Relaxed structures: InOCl on In2Se3-oct

In the stack, the two sheets are strained by up to about 3% to share a cell.

The stack (Cl28In56O28Se42), relaxed in r2SCAN+rVV10:
154
Lattice="10.7332 0 0 -0.0201 18.5875 0 0 0 29.7759" pbc="T T F"
Se 0 0 7.01
Se 6.898 1.329 7.009
Se 3.063 2.656 7.008
Se 9.963 3.984 7.009
Se 6.127 5.311 7.008
Se 2.293 6.64 7.009
Se 9.19 7.966 7.01
Se 5.356 9.294 7.011
Se 1.522 10.623 7.009
Se 8.42 11.949 7.009
Se 4.586 13.277 7.009
Se 0.75 14.604 7.008
Se 7.649 15.933 7.009
Se 3.813 17.259 7.009
In 2.299 0.444 8.237
In 9.199 1.77 8.237
In 5.363 3.097 8.236
In 1.53 4.425 8.237
In 8.427 5.749 8.236
In 4.593 7.079 8.236
In 0.757 8.409 8.236
In 7.656 9.737 8.238
In 3.822 11.063 8.238
In -0.013 12.391 8.237
In 6.887 13.719 8.237
In 3.05 15.045 8.237
In 9.95 16.374 8.236
In 6.113 17.703 8.236
Se 2.299 0.443 10.75
Se 9.197 1.77 10.75
Se 5.362 3.099 10.749
Se 3.049 15.046 10.75
Se 6.113 17.701 10.748
Se 1.529 4.426 10.751
Se 8.426 5.754 10.751
Se 4.592 7.082 10.752
Se 0.757 8.409 10.752
Se 7.656 9.737 10.753
Se 3.821 11.064 10.753
Se -0.014 12.391 10.751
Se 6.885 13.718 10.753
Se 9.949 16.375 10.75
In 4.595 0.887 12.425
In 0.766 2.211 12.428
In 7.663 3.545 12.426
In 3.827 4.867 12.433
In -0.006 6.198 12.43
In 6.891 7.524 12.435
In 3.057 8.85 12.435
In 9.954 10.181 12.434
In 6.121 11.506 12.435
In 2.284 12.837 12.431
In 9.183 14.161 12.433
In 5.349 15.491 12.427
In 1.511 16.818 12.43
In 8.415 18.142 12.426
Se 0.001 0.004 13.733
Se 6.899 1.325 13.714
Se 3.065 2.653 13.737
Se 9.97 3.982 13.723
Se 6.128 5.303 13.736
Se 2.298 6.636 13.74
Se 9.192 7.962 13.74
Se 5.357 9.294 13.747
Se 1.52 10.621 13.74
Se 8.417 11.951 13.747
Se 4.583 13.283 13.733
Se 0.743 14.604 13.736
Se 7.649 15.939 13.731
Se 3.807 17.257 13.722
Cl 1.458 1.497 17.145
Cl 3.758 4.158 17.147
Cl 0.681 6.808 17.149
Cl 6.054 6.816 17.15
Cl 2.986 9.458 17.146
Cl 8.35 9.468 17.147
Cl 10.648 12.122 17.146
Cl 2.219 14.778 17.15
Cl 9.871 17.423 17.148
Cl 6.826 1.5 17.171
Cl 9.113 4.154 17.161
Cl 5.283 12.111 17.154
Cl 7.575 14.765 17.155
Cl 4.518 17.433 17.162
In 0.31 0.169 18.955
In 5.677 0.169 18.964
In 2.608 2.826 18.957
In 7.975 2.826 18.966
In 4.905 5.481 18.956
In 10.271 5.482 18.958
In 1.836 8.137 18.955
In 7.203 8.138 18.956
In 4.132 10.79 18.957
In 9.498 10.791 18.955
In 1.063 13.447 18.956
In 6.43 13.446 18.96
In 3.36 16.102 18.959
In 8.726 16.103 18.957
O 4.141 1.498 19.593
O 9.509 1.496 19.593
O 1.072 4.153 19.591
O 6.437 4.154 19.594
O 3.369 6.808 19.592
O 8.735 6.809 19.593
O 0.299 9.463 19.591
O 5.666 9.463 19.593
O 2.597 12.118 19.591
O 7.964 12.118 19.593
O 4.894 14.775 19.593
O 10.261 14.775 19.592
O 1.824 17.43 19.592
O 7.192 17.429 19.594
O 1.458 1.497 20.347
O 3.755 4.153 20.348
O 0.687 6.808 20.347
O 6.052 6.808 20.347
O 2.983 9.464 20.347
O 8.35 9.463 20.347
O 5.28 12.118 20.349
O 10.646 12.118 20.347
O 2.21 14.774 20.348
O 7.578 14.775 20.35
O 9.875 17.43 20.347
O 6.825 1.497 20.354
O 9.123 4.153 20.352
O 4.507 17.429 20.351
In 2.993 0.17 20.978
In 8.361 0.169 20.979
In 5.291 2.827 20.979
In 10.659 2.826 20.979
In 2.222 5.481 20.978
In 7.587 5.481 20.978
In 4.519 8.136 20.978
In 9.885 8.136 20.978
In 1.449 10.792 20.978
In 6.815 10.791 20.978
In 3.747 13.447 20.978
In 9.114 13.447 20.978
In 0.676 16.103 20.978
In 6.043 16.103 20.979
Cl 4.141 1.498 22.79
Cl 9.508 1.498 22.79
Cl 1.075 4.152 22.79
Cl 6.441 4.152 22.79
Cl 3.368 6.811 22.79
Cl 8.734 6.811 22.791
Cl 0.3 9.462 22.791
Cl 5.666 9.462 22.791
Cl 2.598 12.12 22.789
Cl 7.965 12.12 22.789
Cl 4.894 14.774 22.79
Cl 10.261 14.774 22.79
Cl 1.823 17.431 22.79
Cl 7.19 17.43 22.791
